TiNb3P4 (Pmm2)

TiNb3P4 was derived from TiNb3B4 (Pmm2; itself a constructed crystal) by replacing B by P.

The geometry is from r2SCAN (500 eV cutoff) under symmetry constraints. Values from the hybrid HSE06, PBEsol and the machine-learned potential PET-OMat-S follow a separate relaxation.

Computing times, on virtual CPUs of a shared AMD EPYC server
Method | k-points | One run
r2SCAN | 12×11×4 | 2 min on 1 CPU
PBEsol | 12×11×4 | 73 s on 1 CPU
r2SCAN+D3(BJ)-ATM | 12×11×4 | 2.6 min on 2 CPUs
HSE06 | 10×9×3 | 2.7 min on 4 CPUs
PET-OMat-S | n/a | under 1 s on 1 CPU
One run is the wall time to compute the 8-atom cell from scratch, at fixed geometry with those k-points, plus any analysis of its bands, orbitals and charges, which differs between methods.

The cell's proportions changed by 40% as it relaxed. The formation energy's elemental references include orthorhombic P. HSE06 tends to make a metal's bands too wide and its moments too large, so a GGA is often nearer to measurement. The density of states is a broadened average over interpolated bands, and can be 20% or more from the value at the Fermi level itself.

Orthorhombic, Pmm2 (No. 25), with a = 3.202 Å, b = 4.293 Å, c = 8.897 Å
P 1a (0, 0, 0.258), 1c (1/2, 0, 0.764), 1b (0, 1/2, 0.452), 1d (1/2, 1/2, 0.952)
Ti 1a (0, 0, 0.977)
Nb 1c (1/2, 0, 0.479), 1b (0, 1/2, 0.735), 1d (1/2, 1/2, 0.235)

Property | r2SCAN | HSE06 | PBEsol | PET-OMat-S
Formation energy (eV/atom) | −0.871 | −0.931 | −0.924 | −0.812
Volume per atom (Å³) | 15.29 | 14.94 | 14.76 | 15.32
Bulk modulus (GPa) | 144 | n/a | 173 | 153
Density of states at E_F (states/eV per atom) | 0.48 | 0.34 | 0.54 | n/a
Shear modulus (GPa) | 92 | n/a | 97 | 79
Debye temperature from elasticity (K) | 515 | n/a | 529 | 480
Highest phonon at Γ (cm⁻¹) | n/a | n/a | 422 | 394

It has no band gap in r2SCAN, and the states at the Fermi level are mainly Nb d and Ti d. It has none in HSE06 either.

At 0 K, PBEsol finds no imaginary vibration at the zone centre.